Relaxed surfaces of Cs2RbPd3In5 (P-3m1)

Miller indices refer to the conventional cell with roughly a = 5.5 Å, c = 46.9 Å. A slab's termination, or an adsorbate's site, needn't be the most stable one. Unless it was free, the lattice is the bulk crystal's, which may come from another functional.

A (0001) slab (6 Cs, 15 In, 9 Pd and 3 Rb atoms), relaxed in r2SCAN+rVV10 with the first 27 atoms held:
33
Lattice="5.5475 0 0 -2.7737 4.8043 0 0 0 61.2793" pbc="T T F"
In 0 0 12.504
Pd 2.774 0 12.504
Pd -1.387 2.402 12.504
Pd 1.387 2.402 12.504
In 2.774 1.601 14.754
In 0 3.203 14.75
Cs 0 0 16.817
Cs 0 3.203 19.005
In 0 0 21.059
In 2.774 1.601 21.051
Pd 1.387 0.801 23.305
Pd 4.16 0.801 23.305
In 0 3.203 23.331
Pd 2.774 3.202 23.305
In 0 0 25.558
In 2.774 1.601 25.563
Cs 0 3.203 27.852
Rb 2.774 1.601 32.159
Rb 0 0 36.047
Rb 0 3.203 39.935
Cs 2.774 1.601 44.242
In 0 0 46.536
In 0 3.203 46.531
Pd 0 1.602 48.789
In 2.774 1.601 48.763
Pd -1.386 4.003 48.789
Pd 1.386 4.003 48.789
Cs 0 0 8.072
In 2.774 1.601 10.253
In 0 3.203 10.256
In 0 0 51.04
In 0 3.203 51.04
Cs 2.774 1.601 53.215

A (10-11) slab (18 Cs, 45 In, 27 Pd and 9 Rb atoms), relaxed in r2SCAN+rVV10 with the first 38 atoms held:
99
Lattice="5.5475 0 0 2.7737 47.3317 0 0 0 30.6787" pbc="T T F"
In 5.547 7.536 12.473
In 5.547 12.012 12.93
In 5.547 43.955 12.969
Cs 2.774 30.762 13.233
In 2.774 1.097 13.426
In 2.774 35.259 13.692
Pd 5.547 35.286 13.694
Cs 2.774 5.33 13.858
Rb 5.547 22.447 13.994
Pd 4.161 46.113 13.994
Pd 6.934 46.113 13.994
Cs 2.774 39.563 14.131
In 2.774 9.634 14.297
Pd 5.547 9.608 14.295
In 2.774 43.796 14.563
Cs 2.774 14.131 14.756
In 5.547 0.939 15.02
In 5.547 32.882 15.059
In 5.547 37.357 15.516
In 5.547 7.203 15.659
Cs 5.547 41.578 15.946
Rb 2.774 26.152 15.982
In 5.547 11.692 16.117
Pd 4.16 35.042 16.085
Pd 6.935 35.042 16.085
Pd 2.774 45.869 16.384
In 5.547 45.869 16.384
Pd 1.386 9.364 16.684
Pd 4.161 9.364 16.684
In 2.774 32.714 16.652
Cs 2.774 2.828 16.822
Rb 5.547 18.254 16.786
In 2.774 37.203 17.11
In 2.774 7.048 17.253
In 2.774 11.524 17.709
In 2.774 43.467 17.749
Cs 5.547 30.275 18.013
In 5.547 0.61 18.205
Cs 5.547 32.434 7.926
Cs 5.547 39.848 8.465
In 2.774 44.407 8.498
Cs 5.547 5.931 8.605
In 5.547 1.469 8.854
Pd 2.774 35.757 8.917
In 5.547 35.96 9.002
Cs 5.547 13.58 9.191
Pd 4.155 46.556 9.244
Pd 6.94 46.556 9.244
In 5.547 9.864 9.55
Pd 2.774 10.091 9.527
In 5.547 44.211 9.726
Rb 2.774 22.818 9.897
In 2.774 1.447 10.11
In 2.774 33.424 10.314
In 2.774 37.872 10.572
In 2.774 7.702 10.786
Cs 2.774 41.866 11.205
In 2.774 12.149 11.328
Pd 4.156 35.577 11.351
Pd 6.939 35.577 11.351
Rb 5.547 26.729 11.593
In 2.774 46.336 11.618
Pd 5.547 46.36 11.6
Pd 1.394 9.839 11.934
Pd 4.154 9.839 11.934
In 5.547 33.204 11.875
Cs 5.547 3.407 12.028
Rb 2.774 18.4 12.322
In 5.547 37.768 12.306
Rb 2.774 22.098 18.429
Pd 2.774 34.824 18.476
In 5.547 34.825 18.452
Cs 5.547 4.736 18.681
Pd 4.173 45.627 18.743
Pd 6.922 45.627 18.743
Cs 5.547 39.328 18.905
In 5.547 9.15 19.049
Pd 2.774 9.089 19.068
Cs 5.547 13.862 19.332
In 5.547 43.335 19.484
In 2.774 0.453 19.854
In 2.774 32.414 19.903
Rb 5.547 25.91 20.337
In 2.774 36.974 20.35
In 2.774 6.702 20.575
In 2.774 11.282 20.846
Pd 4.164 34.638 20.832
Pd 6.931 34.638 20.832
Rb 2.774 18.047 21.048
In 5.547 32.387 21.111
In 2.774 45.503 21.115
Pd 5.547 45.436 21.178
Pd 1.384 8.929 21.425
Pd 4.164 8.929 21.425
In 5.547 36.775 21.596
Cs 2.774 41.649 21.701
In 5.547 6.696 21.854
In 5.547 11.126 21.989
Cs 5.547 2.077 22.118

A (10-11) slab (30 Cs, 75 In, 45 Pd and 15 Rb atoms), relaxed in r2SCAN+rVV10 with the first 38 atoms held:
165
Lattice="5.5475 0 0 2.7737 47.3317 0 0 0 40.2376" pbc="T T F"
In 2.774 7.048 17.253
In 2.774 11.524 17.709
In 2.774 43.467 17.749
Cs 5.547 30.275 18.013
In 5.547 0.61 18.205
Pd 2.774 34.798 18.473
In 5.547 34.772 18.471
Cs 5.547 4.842 18.637
Rb 2.774 21.959 18.774
Pd 4.161 45.625 18.774
Pd 6.934 45.625 18.774
Cs 5.547 39.076 18.911
Pd 2.774 9.12 19.074
In 5.547 9.147 19.076
In 5.547 43.308 19.342
Cs 5.547 13.644 19.535
In 2.774 0.451 19.799
In 2.774 32.394 19.839
In 2.774 36.87 20.295
In 2.774 6.715 20.438
Cs 2.774 41.09 20.726
Rb 5.547 25.665 20.762
In 2.774 11.204 20.896
Pd 4.161 34.554 20.864
Pd 6.934 34.554 20.864
In 2.774 45.381 21.164
Pd 5.547 45.381 21.164
In 5.547 32.227 21.431
Pd 1.387 8.877 21.463
Pd 4.16 8.877 21.463
Cs 5.547 2.341 21.601
Rb 2.774 17.766 21.566
In 5.547 36.715 21.889
In 5.547 6.561 22.032
In 5.547 11.036 22.489
In 5.547 42.979 22.528
Cs 2.774 29.787 22.792
In 2.774 0.122 22.985
Cs 5.547 32.568 7.923
Cs 5.547 39.991 8.421
Cs 5.548 5.877 8.549
In 2.774 44.368 8.454
In 5.547 1.434 8.77
Pd 2.774 35.835 8.92
In 5.548 36.081 9.022
Cs 5.548 13.494 9.197
Pd 4.152 46.524 9.195
Pd 6.942 46.524 9.195
Pd 2.774 10.006 9.538
In 5.548 9.775 9.57
In 5.547 44.185 9.684
In 2.774 1.434 10.015
In 2.774 33.523 10.325
Rb 2.774 22.835 10.46
In 2.774 37.967 10.529
In 2.774 7.616 10.767
Cs 2.774 41.855 11.219
In 2.774 12.053 11.33
Pd 4.153 35.684 11.37
Pd 6.942 35.684 11.37
Pd 5.547 46.36 11.545
In 2.774 46.331 11.575
Cs 5.547 3.406 11.947
In 5.547 33.322 11.881
Pd 1.392 9.745 11.954
Pd 4.156 9.745 11.954
Rb 5.548 26.706 12.017
In 5.548 37.883 12.288
In 5.548 7.423 12.467
Rb 2.773 18.449 12.693
In 5.548 11.952 12.928
In 5.547 43.966 12.889
Cs 2.774 30.889 13.179
In 2.774 1.12 13.309
In 2.774 35.345 13.722
Pd 5.548 35.424 13.713
Cs 2.774 5.317 13.857
Pd 4.164 46.129 13.954
Pd 6.931 46.129 13.954
Cs 2.774 39.526 14.166
Pd 5.548 9.539 14.307
In 2.774 9.581 14.322
In 2.774 43.822 14.535
Rb 5.548 22.339 14.584
Cs 2.774 14.048 14.697
In 5.547 0.942 14.969
In 5.547 32.951 15.014
In 5.547 37.427 15.547
In 5.548 7.162 15.67
Cs 5.547 41.606 15.903
In 5.547 11.678 16.089
Pd 4.163 35.083 16.093
Pd 6.932 35.083 16.093
Rb 2.774 26.23 16.265
Pd 2.774 45.88 16.377
In 5.547 45.88 16.36
In 2.774 32.742 16.632
Pd 1.382 9.356 16.692
Pd 4.166 9.356 16.692
Cs 2.774 2.804 16.77
In 2.774 37.227 17.141
Rb 5.547 18.098 17.152
Rb 5.548 21.511 22.695
In 2.774 34.304 23.253
Pd 5.548 34.332 23.254
Cs 2.774 4.328 23.424
Pd 4.157 45.133 23.557
Pd 6.938 45.133 23.557
Cs 2.774 38.625 23.719
In 2.774 8.621 23.864
Pd 5.547 8.62 23.856
In 2.774 42.808 24.146
Cs 2.774 13.008 24.35
In 5.548 31.939 24.624
In 2.774 47.283 24.607
Rb 2.774 25.126 25.042
In 5.547 36.41 25.1
In 5.547 6.187 25.22
Cs 5.548 40.712 25.559
In 5.548 10.651 25.724
Pd 4.154 34.097 25.651
Pd 6.941 34.098 25.651
Rb 5.548 16.757 25.816
In 5.548 44.9 25.934
Pd 2.774 44.861 25.953
In 2.774 31.755 26.244
Pd 1.392 8.323 26.258
Pd 4.155 8.323 26.258
Rb 2.776 20.546 26.27
Cs 2.774 1.8 26.376
In 2.774 36.284 26.706
In 2.774 5.97 26.822
In 2.774 10.465 27.364
Cs 5.548 29.089 27.371
In 2.774 42.455 27.429
In 2.774 46.99 27.784
Pd 2.774 33.89 28.039
In 5.548 33.855 28.003
Cs 5.548 3.686 28.228
Pd 4.175 44.67 28.304
Pd 6.92 44.67 28.305
Cs 5.548 38.388 28.523
Pd 2.774 7.995 28.645
In 5.547 8.071 28.618
Cs 5.547 12.849 29.023
In 5.548 42.387 29.123
Rb 5.548 23.207 29.17
In 2.774 31.395 29.351
In 5.548 46.842 29.427
In 2.774 35.966 29.947
In 2.774 5.592 30.143
Rb 2.772 18.102 30.072
Pd 4.163 33.597 30.373
Pd 6.933 33.597 30.373
In 2.774 10.176 30.459
In 5.548 31.33 30.486
In 2.774 44.59 30.68
Pd 5.548 44.515 30.757
Pd 1.382 7.814 30.994
Pd 4.165 7.814 30.994
In 5.548 35.72 31.169
In 5.548 5.586 31.436
Cs 2.774 40.767 31.365
In 5.548 10.006 31.579
Cs 5.548 1.161 31.702

A (11-26) slab (24 Cs, 60 In, 36 Pd and 12 Rb atoms), relaxed in r2SCAN+rVV10 with the first 56 atoms held:
132
Lattice="9.6085 0 0 0 49.9418 0 0 0 29.2245" pbc="T T F"
In 1.601 7.692 12.426
In 4.804 7.687 12.424
In 8.007 41.349 12.555
In 1.601 41.353 12.556
Cs 3.203 0.584 12.856
Pd 0.801 5.101 12.981
Pd 5.605 5.1 12.982
In 0 34.481 13.069
In 3.203 34.488 13.072
Cs 8.007 9.85 13.189
Rb 0 18.501 13.305
Pd 0 43.472 13.305
In 4.804 43.472 13.305
Cs 1.601 27.152 13.42
In 0 2.521 13.54
In 6.406 2.513 13.538
Pd 4.003 31.901 13.627
Pd 8.807 31.901 13.628
Cs 6.406 36.417 13.753
In 1.601 45.594 14.055
In 8.007 45.59 14.053
In 4.804 29.315 14.185
In 8.007 29.31 14.183
Pd 8.006 4.638 14.289
In 3.203 4.663 14.298
Cs 0 38.48 14.482
Rb 1.601 13.911 14.624
Rb 3.203 22.167 14.6
Pd 2.402 43.009 14.612
Pd 7.206 43.009 14.612
Cs 4.804 47.539 14.742
In 1.601 31.414 14.927
Pd 6.406 31.439 14.936
In 0 6.762 15.04
In 6.406 6.767 15.041
In 3.203 40.425 15.17
In 6.406 40.429 15.171
Cs 8.007 49.601 15.471
Pd 0.801 4.176 15.597
Pd 5.605 4.176 15.596
In 4.804 33.556 15.684
In 8.007 33.564 15.687
Cs 3.203 8.925 15.804
Rb 4.804 17.576 15.92
In 0 42.547 15.92
Pd 4.804 42.547 15.92
Cs 6.406 26.228 16.036
In 1.601 1.589 16.153
In 4.804 1.596 16.156
Pd 4.003 30.976 16.244
Pd 8.807 30.977 16.243
Cs 1.601 35.493 16.369
In 3.203 44.666 16.669
In 6.406 44.669 16.67
In 0 28.39 16.8
In 3.203 28.386 16.798
Cs 1.892 30.939 7.664
Cs 9.189 42.643 8.213
Pd 9.001 33.714 8.541
Cs 7.648 3.938 8.92
In 8.015 31.204 8.905
In 5.152 30.9 9.516
Pd 2.137 44.82 9.466
Pd 6.376 33.298 9.798
In 3.084 42.321 9.852
Rb 2.67 23.287 10.019
In 1.559 33.828 10.033
Cs 1.208 37.912 10.219
In 6.075 42.231 10.35
In 4.672 35.287 10.421
In 7.994 35.392 10.377
Pd 0.53 6.117 10.515
Pd 4.728 44.487 10.75
In 1.479 3.59 10.762
Cs 6.544 27.769 10.9
Pd 3.877 32.785 10.88
In 0.033 44.987 11.029
Pd 8.761 32.774 11.06
In 4.562 3.441 11.168
Rb 4.688 18.871 11.185
Cs 9.185 49.073 11.237
In 2.974 46.602 11.277
In 6.233 46.509 11.542
In 3.131 30.132 11.648
In 9.586 30.184 11.551
Pd 3.179 5.635 11.72
Cs 4.76 39.171 11.716
Pd 7.279 44.057 11.846
In 7.932 6.023 11.953
Rb 7.626 22.811 11.994
Pd 2.434 43.918 12.03
Pd 1.59 32.323 12.348
In 6.367 32.279 12.323
Rb 6.466 14.548 12.539
Rb 7.975 21.525 16.711
Pd 3.202 3.756 16.878
In 8.038 3.785 16.9
Rb 6.709 13.229 17.249
Pd 7.228 42.12 17.229
In 6.481 30.061 17.272
Pd 2.425 42.157 17.398
Pd 1.628 30.446 17.505
In 1.656 5.926 17.587
In 4.806 5.921 17.655
In 8.056 39.386 17.706
In 1.72 39.591 17.774
Rb 0.081 17.157 18.023
In 0.232 32.628 18.07
In 4.765 40.87 18.05
Pd 5.619 3.326 18.165
Cs 5.273 36.791 18.192
Pd 0.898 3.219 18.336
Cs 7.895 8.284 18.332
Cs 2.897 48.27 18.288
In 3.333 32.483 18.474
Pd 9.578 41.511 18.471
In 0.875 44.101 18.597
Pd 4.277 29.956 18.712
In 9.531 0.786 18.763
In 6.175 0.716 18.958
Rb 2.057 12.74 19.211
In 3.228 2.344 19.252
Pd 7.957 2.803 19.44
Cs 7.902 47.123 19.523
Pd 6.865 40.775 19.605
In 7.749 43.302 19.642
In 9.291 5.119 19.73
In 6.386 4.992 20.251
Cs 6.779 32.01 20.382
Pd 5.375 2.538 20.756
Cs 3.917 43.068 20.803
Cs 2.946 5.336 21.551

A (0001) slab (6 Cs, 15 In, 9 Pd and 3 Rb atoms), relaxed in r2SCAN+rVV10 with the first 28 atoms held:
33
Lattice="5.5475 0 0 -2.7737 4.8043 0 0 0 59.1601" pbc="T T F"
Rb 0 3.203 15.966
Cs 2.774 1.601 20.273
In 0 0 22.567
In 0 3.203 22.562
Pd 0 1.602 24.82
In 2.774 1.601 24.794
Pd -1.386 4.003 24.82
Pd 1.386 4.003 24.82
In 0 0 27.066
In 0 3.203 27.074
Cs 2.774 1.601 29.12
Cs 0 0 31.308
In 2.774 1.601 33.375
In 0 3.203 33.371
In 0 0 35.622
Pd 2.774 0 35.622
Pd -1.387 2.402 35.622
Pd 1.387 2.402 35.622
In 2.774 1.601 37.873
In 0 3.203 37.869
Cs 0 0 39.935
Cs 0 3.203 42.123
In 0 0 44.177
In 2.774 1.601 44.169
Pd 1.387 0.801 46.423
Pd 4.16 0.801 46.423
In 0 3.203 46.45
Pd 2.774 3.202 46.423
Rb 2.774 1.601 8.188
Rb 0 0 12.086
In 0 0 48.675
In 2.774 1.601 48.676
Cs 0 3.203 50.866

A (01-15) slab (18 Cs, 45 In, 27 Pd and 9 Rb atoms), relaxed in r2SCAN+rVV10 with the first 61 atoms held:
99
Lattice="5.5475 0 0 -2.7737 52.8605 0 0 0 32.3072" pbc="T T F"
Pd 2.774 12.533 12.482
In 0 12.556 12.47
In 2.774 43.791 12.715
In 2.774 15.272 12.882
Cs 2.774 36.277 12.953
Pd -1.387 41.419 13.027
Pd 1.387 41.419 13.027
Cs 0 46.341 13.212
In 0 39.049 13.337
In 0 3.46 13.514
Rb 0 31.713 13.483
Cs 2.774 49.018 13.644
Pd 1.387 1.092 13.824
Pd 4.161 1.092 13.824
Rb 2.774 27.522 13.824
Cs 2.774 6.026 14.003
In 0 51.583 14.133
Rb 0 23.331 14.164
In 0 15.995 14.311
Cs 0 8.702 14.436
Pd 1.387 13.624 14.621
Pd 4.16 13.624 14.621
Cs 2.774 18.766 14.695
In 2.774 39.772 14.766
In 2.774 11.252 14.932
In 0 42.487 15.178
Pd 2.774 42.511 15.165
In 2.774 45.239 15.572
In 2.774 52.314 15.558
Pd 0 2.183 15.964
In 2.774 2.183 15.964
In 0 4.912 16.369
In 0 11.987 16.355
In 2.774 14.739 16.749
Pd 0 14.716 16.762
In 0 45.974 16.995
In 0 17.455 17.162
Cs 0 38.461 17.232
Pd -1.386 43.603 17.306
Pd 1.386 43.603 17.306
Cs 2.774 48.525 17.491
In 2.774 41.232 17.616
In 2.774 5.644 17.794
Rb 2.774 33.896 17.763
Cs 0 51.201 17.924
Pd 1.387 3.275 18.103
Pd 4.161 3.275 18.103
Rb 0 29.705 18.103
Cs 0 8.209 18.283
In 0 0.906 18.413
Rb 2.774 25.514 18.444
In 2.774 18.178 18.59
Cs 2.774 10.886 18.715
Pd 1.386 15.807 18.901
Pd 4.161 15.807 18.901
Cs 0 20.949 18.974
In 0 41.955 19.045
In 0 13.436 19.212
Pd 0 44.694 19.445
In 2.774 44.671 19.458
In 2.774 1.637 19.838
Pd 0 10.2 8.315
In 2.774 10.238 8.319
In 0 12.932 8.643
Cs 0 2.13 9.365
Cs 2.774 6.521 9.71
In 2.774 13.761 9.995
Pd 1.388 11.374 10.407
Pd 4.159 11.374 10.407
Cs 0 16.448 10.358
In 0 8.97 10.709
In 0 43.116 11.566
Pd 0 52.776 11.707
In 2.774 52.526 11.925
In 2.774 2.637 11.99
In 2.774 9.743 12.151
In 0 47.482 19.926
In 0 4.286 20.241
Pd 2.774 4.372 20.231
In 2.774 14.119 20.369
In 2.774 7.079 20.825
Cs 2.774 40.518 21.505
In 2.774 48.177 21.526
Pd -1.389 45.766 21.561
Pd 1.389 45.766 21.561
Rb 0 35.096 21.665
In 0 43.317 21.85
In 0 7.476 21.981
Cs 2.774 52.651 21.985
Rb 2.774 30.784 22.067
Rb 0 26.507 22.342
Pd 1.386 5.251 22.417
Pd 4.161 5.251 22.417
In 2.774 2.846 22.654
In 2.774 43.994 23.193
In 0 3.336 23.643
Pd 2.774 46.64 23.803
In 0 46.154 23.903
Cs 0 49.676 23.895

A (01-12) slab (18 Cs, 45 In, 27 Pd and 9 Rb atoms), relaxed in r2SCAN+rVV10 with the first 69 atoms held:
99
Lattice="5.5475 0 0 0 48.0576 0 0 0 34.1549" pbc="T T F"
Pd 0 0.961 12.37
In 2.774 0.961 12.37
Rb 0 24.989 12.37
Cs 0 7.651 12.639
In 2.774 14.397 12.897
In 0 38.089 12.966
Pd 2.774 38.114 12.96
Rb 2.774 29.119 13.162
Cs 2.774 44.792 13.233
In 0 3.482 13.49
In 2.774 9.976 13.799
Cs 0 33.659 13.87
Pd 1.387 12.344 14.133
Pd 4.16 12.344 14.133
In 2.774 40.635 14.081
In 0 47.133 14.389
In 0 14.712 14.467
Pd 1.387 1.441 14.724
Pd 4.161 1.441 14.724
In 2.774 36.227 14.98
In 2.774 3.806 15.058
Pd 1.386 38.595 15.315
Pd 4.161 38.595 15.315
In 0 10.304 15.367
Cs 2.774 17.28 15.578
In 0 40.964 15.648
In 2.774 47.457 15.958
Cs 0 6.148 16.215
Rb 0 21.82 16.286
Pd 0 12.825 16.487
In 2.774 12.851 16.482
In 0 36.542 16.55
Cs 2.774 43.288 16.808
In 0 1.921 17.077
Pd 2.774 1.921 17.077
Rb 2.774 25.95 17.077
Cs 2.774 8.611 17.347
In 0 15.357 17.605
In 2.774 39.049 17.673
Pd 0 39.075 17.667
Rb 0 30.08 17.869
Cs 0 45.752 17.94
In 2.774 4.443 18.197
In 0 10.936 18.507
Cs 2.774 34.62 18.577
Pd 1.386 13.305 18.84
Pd 4.161 13.305 18.84
In 0 41.596 18.788
In 2.774 0.036 19.097
In 2.774 15.673 19.175
Pd 1.387 2.401 19.431
Pd 4.161 2.401 19.431
In 0 37.188 19.688
In 0 4.767 19.766
Pd 1.387 39.555 20.022
Pd 4.16 39.555 20.022
In 2.774 11.264 20.074
Cs 0 18.24 20.285
In 2.774 41.924 20.355
In 0 0.36 20.665
Cs 2.774 7.108 20.922
Rb 2.774 22.781 20.993
In 0 13.811 21.189
Pd 2.774 13.785 21.195
In 2.774 37.503 21.258
Cs 0 44.249 21.515
Pd 0 2.882 21.785
In 2.774 2.882 21.785
Rb 0 26.91 21.785
In 0 13.64 8.677
In 2.774 2.363 9.003
In 0 9.249 9.279
Pd 1.385 11.511 9.45
Pd 4.163 11.511 9.45
In 2.774 13.891 9.821
In 2.774 46.168 9.873
Pd 1.39 0.372 10.065
Pd 4.158 0.372 10.065
In 0 2.761 10.228
In 2.774 9.379 10.526
Cs 2.774 5.395 11.068
Cs 0 16.616 11.052
In 0 46.366 11.181
Cs 0 41.672 11.431
In 0 11.935 11.798
Pd 2.774 11.853 11.79
Rb 2.774 21.003 12.156
Rb 2.774 30.905 21.999
In 0 39.99 22.354
Pd 2.774 40.074 22.364
Cs 0 10.614 22.711
Cs 0 35.306 23.115
Cs 2.774 47.375 23.288
In 2.774 42.587 23.641
In 2.774 38.049 24.338
Pd 1.385 40.44 24.697
Pd 4.163 40.44 24.697
In 0 42.698 24.9
In 0 38.305 25.466

A (01-12) slab (30 Cs, 75 In, 45 Pd and 15 Rb atoms), relaxed in r2SCAN+rVV10 with the first 69 atoms held:
165
Lattice="5.5475 0 0 0 48.0576 0 0 0 43.5694" pbc="T T F"
In 0 1.921 17.077
Pd 2.774 1.921 17.077
Rb 2.774 25.95 17.077
Cs 2.774 8.611 17.347
In 0 15.357 17.605
In 2.774 39.049 17.673
Pd 0 39.075 17.667
Rb 0 30.08 17.869
Cs 0 45.752 17.94
In 2.774 4.443 18.197
In 0 10.936 18.507
Cs 2.774 34.62 18.577
Pd 1.386 13.305 18.84
Pd 4.161 13.305 18.84
In 0 41.596 18.788
In 2.774 0.036 19.097
In 2.774 15.673 19.175
Pd 1.387 2.401 19.431
Pd 4.161 2.401 19.431
In 0 37.188 19.688
In 0 4.767 19.766
Pd 1.387 39.555 20.022
Pd 4.16 39.555 20.022
In 2.774 11.264 20.074
Cs 0 18.24 20.285
In 2.774 41.924 20.355
In 0 0.36 20.665
Cs 2.774 7.108 20.922
Rb 2.774 22.781 20.993
In 0 13.811 21.189
Pd 2.774 13.785 21.195
In 2.774 37.503 21.258
Cs 0 44.249 21.515
Pd 0 2.882 21.785
In 2.774 2.882 21.785
Rb 0 26.91 21.785
Cs 0 9.572 22.054
In 2.774 16.318 22.312
In 0 40.01 22.381
Pd 2.774 40.035 22.375
Rb 2.774 31.04 22.576
Cs 2.774 46.713 22.647
In 0 5.403 22.905
In 2.774 11.897 23.214
Cs 0 35.581 23.284
Pd 1.387 14.266 23.547
Pd 4.16 14.266 23.547
In 2.774 42.556 23.495
In 0 0.996 23.804
In 0 16.633 23.882
Pd 1.387 3.362 24.138
Pd 4.161 3.362 24.138
In 2.774 38.148 24.395
In 2.774 5.727 24.473
Pd 1.386 40.516 24.729
Pd 4.161 40.516 24.729
In 0 12.225 24.781
Cs 2.774 19.201 24.992
In 0 42.885 25.063
In 2.774 1.32 25.372
Cs 0 8.069 25.629
Rb 0 23.741 25.7
Pd 0 14.746 25.902
In 2.774 14.772 25.896
In 0 38.464 25.965
Cs 2.774 45.209 26.223
In 0 3.842 26.492
Pd 2.774 3.842 26.492
Rb 2.774 27.871 26.492
In 0 13.604 8.703
In 2.774 2.004 9.006
In 0 9.206 9.385
Pd 1.385 11.475 9.481
Pd 4.163 11.475 9.481
In 2.774 13.884 9.821
In 2.774 45.817 10.03
Pd 1.394 0.04 10.12
Pd 4.153 0.04 10.12
In 0 2.448 10.143
Cs 2.774 5.343 10.632
In 2.774 9.364 10.623
Cs 0 16.635 11.062
Cs 0 42.003 11.137
In 0 46.099 11.34
In 0 11.922 11.819
Pd 2.774 11.893 11.799
Cs 0 35.188 12.055
Pd 0 0.713 12.379
In 2.774 0.77 12.402
Cs 0 7.486 12.732
In 2.774 14.441 12.909
Rb 2.774 23.406 12.86
Pd 2.774 38.189 12.9
In 0 38.589 12.994
In 0 3.342 13.205
Rb 0 28.043 13.338
Cs 2.774 44.516 13.457
In 2.774 9.971 13.781
In 2.774 40.639 13.941
Pd 1.392 12.359 14.14
Pd 4.156 12.359 14.14
In 0 14.722 14.491
In 0 47.024 14.46
Pd 1.375 1.401 14.701
Pd 4.172 1.401 14.701
Rb 2.774 32.472 14.74
In 2.774 36.263 14.793
In 2.774 3.743 14.893
Pd 1.401 38.613 15.347
Pd 4.147 38.613 15.347
In 0 10.304 15.352
Cs 2.774 17.317 15.601
In 0 41.005 15.6
In 2.774 47.443 15.96
Cs 0 5.983 16.17
Pd 0 12.818 16.496
In 2.774 12.853 16.489
In 0 36.508 16.481
Rb 0 21.819 16.714
Cs 2.774 43.214 16.882
Cs 2.774 10.538 26.941
Rb 0 32.006 26.858
In 0 17.31 26.964
Pd 0 41.019 27.078
In 2.774 40.995 27.084
Cs 0 47.772 27.347
In 2.774 6.4 27.602
In 0 12.866 28.002
Cs 2.774 36.607 28.02
Pd 1.394 15.231 28.216
Pd 4.154 15.231 28.216
In 0 43.561 28.206
In 2.774 17.626 28.545
In 2.774 1.951 28.591
Pd 1.379 4.328 28.81
Pd 4.169 4.328 28.81
In 0 39.168 29.115
In 0 6.718 29.203
Pd 1.394 41.533 29.434
Pd 4.153 41.533 29.434
In 2.774 13.291 29.666
Rb 2.774 24.19 29.805
In 2.774 43.939 29.769
Cs 0 19.767 30.167
In 0 2.389 30.264
In 0 16.013 30.445
Pd 2.774 15.844 30.579
Rb 0 28.234 30.629
In 2.774 39.496 30.727
Cs 2.774 8.791 30.867
Cs 0 46.454 30.856
Rb 2.774 32.362 30.992
In 2.774 4.869 31.127
Pd 0 4.907 31.191
In 0 42.029 31.747
Pd 2.774 42.08 31.773
Cs 0 12.974 32.312
Cs 0 37.294 32.579
Cs 2.774 1.334 32.855
In 2.774 44.642 32.963
In 2.774 40.104 33.787
Pd 1.384 42.515 34.082
Pd 4.163 42.515 34.082
In 0 44.781 34.211
In 0 40.386 34.872

A (10-11) slab (18 Cs, 45 In, 27 Pd and 9 Rb atoms), relaxed in r2SCAN+rVV10 with the first 36 atoms held:
99
Lattice="5.5475 0 0 2.7737 47.3317 0 0 0 30.2617" pbc="T T F"
In 2.774 1.427 12.473
In 2.774 33.369 12.513
In 2.774 37.845 12.969
In 2.774 7.69 13.112
Rb 5.547 26.64 13.436
Cs 2.774 42.065 13.4
Pd 4.161 35.529 13.538
Pd 6.934 35.529 13.538
In 2.774 12.179 13.57
In 2.774 46.356 13.838
Pd 5.547 46.356 13.838
Pd 1.387 9.852 14.137
Pd 4.16 9.852 14.137
In 5.547 33.202 14.105
Rb 2.774 18.741 14.24
Cs 5.547 3.316 14.276
In 5.547 37.691 14.563
In 5.547 7.536 14.706
In 5.547 12.012 15.163
In 5.547 43.955 15.203
Cs 2.774 30.762 15.466
In 2.774 1.097 15.659
In 2.774 35.259 15.925
Pd 5.547 35.286 15.927
Cs 2.774 5.33 16.091
Rb 5.547 22.447 16.228
Pd 4.161 46.113 16.228
Pd 6.934 46.113 16.228
Cs 2.774 39.563 16.364
In 2.774 9.634 16.53
Pd 5.547 9.608 16.528
In 2.774 43.796 16.796
Cs 2.774 14.131 16.989
In 5.547 0.939 17.253
In 5.547 32.882 17.292
In 5.547 37.357 17.749
Cs 5.547 42.708 8.105
In 5.548 38.193 8.158
Cs 2.774 3.07 8.483
In 5.548 8.318 8.613
Pd 4.193 36.022 8.844
Pd 6.902 36.021 8.843
Pd 2.774 46.781 9.048
In 5.547 46.642 9.107
In 2.774 33.772 9.18
In 5.548 12.711 9.328
Rb 2.774 27.064 9.32
Pd 1.385 10.437 9.421
Pd 4.162 10.438 9.421
In 2.774 38.216 9.673
In 2.774 8.054 9.814
Rb 5.548 18.636 9.792
In 2.774 44.426 10.35
In 2.774 12.612 10.474
Cs 5.548 31.518 10.473
In 5.548 1.539 10.762
Pd 2.774 35.76 11.148
Cs 5.548 5.617 11.248
In 5.547 35.745 11.175
Cs 5.548 40.111 11.515
Pd 4.151 46.576 11.483
Pd 6.944 46.576 11.483
Rb 2.774 22.694 11.664
Pd 2.774 10.076 11.751
In 5.548 10.127 11.784
In 5.547 44.241 12
Cs 5.547 14.784 12.55
Rb 2.776 26.327 17.814
In 5.547 7.125 17.922
In 5.548 11.693 18.342
Pd 4.145 35.078 18.285
Pd 6.95 35.077 18.285
Cs 5.548 41.449 18.254
Rb 5.547 18.123 18.579
Pd 2.774 45.872 18.623
In 5.548 45.895 18.604
Pd 1.391 9.32 18.871
Pd 4.156 9.32 18.871
In 2.775 32.764 18.923
Cs 2.774 3.034 19.011
In 2.774 37.282 19.36
In 2.774 7.024 19.653
In 2.774 11.474 19.906
In 2.774 43.468 20.118
Rb 2.773 21.996 20.344
In 5.548 0.7 20.491
Cs 5.556 30.562 20.57
In 5.547 34.823 20.644
Pd 2.771 34.946 20.708
Pd 4.167 45.691 20.981
Pd 6.928 45.691 20.981
In 5.548 8.934 21.22
Pd 2.774 9.141 21.304
In 5.548 43.448 21.379
In 2.774 0.508 21.724
Cs 5.547 38.653 21.723
Cs 5.547 5.047 21.765
In 2.789 32.853 22.159
Cs 5.548 12.459 22.297
